Relaxed crystal structures

LiCdInSe3 (P21), relaxed in r2SCAN+rVV10:
{"group": "P2_1", "cell": {"a": 8.495, "b": 6.895, "c": 11.148, "beta": 100.73}, "sites": [["Li", "2a", 0.3069, -0.0031, 0.7281], ["Li", "2a", 0.1378, 0, 0.0541], ["In", "2a", 0.8012, 0.0009, 0.7233], ["In", "2a", 0.6362, -0.0003, 0.0503], ["Cd", "2a", 0.9716, 0.0007, 0.3894], ["Cd", "2a", 0.4747, 0.0017, 0.3846], ["Se", "2a", 0.3041, 0.3633, 0.7293], ["Se", "2a", 0.1358, 0.3706, 0.0544], ["Se", "2a", 0.8068, 0.3767, 0.729], ["Se", "2a", 0.6434, 0.3763, 0.0545], ["Se", "2a", 0.9674, 0.3845, 0.3811], ["Se", "2a", 0.4783, 0.3855, 0.3855]]}
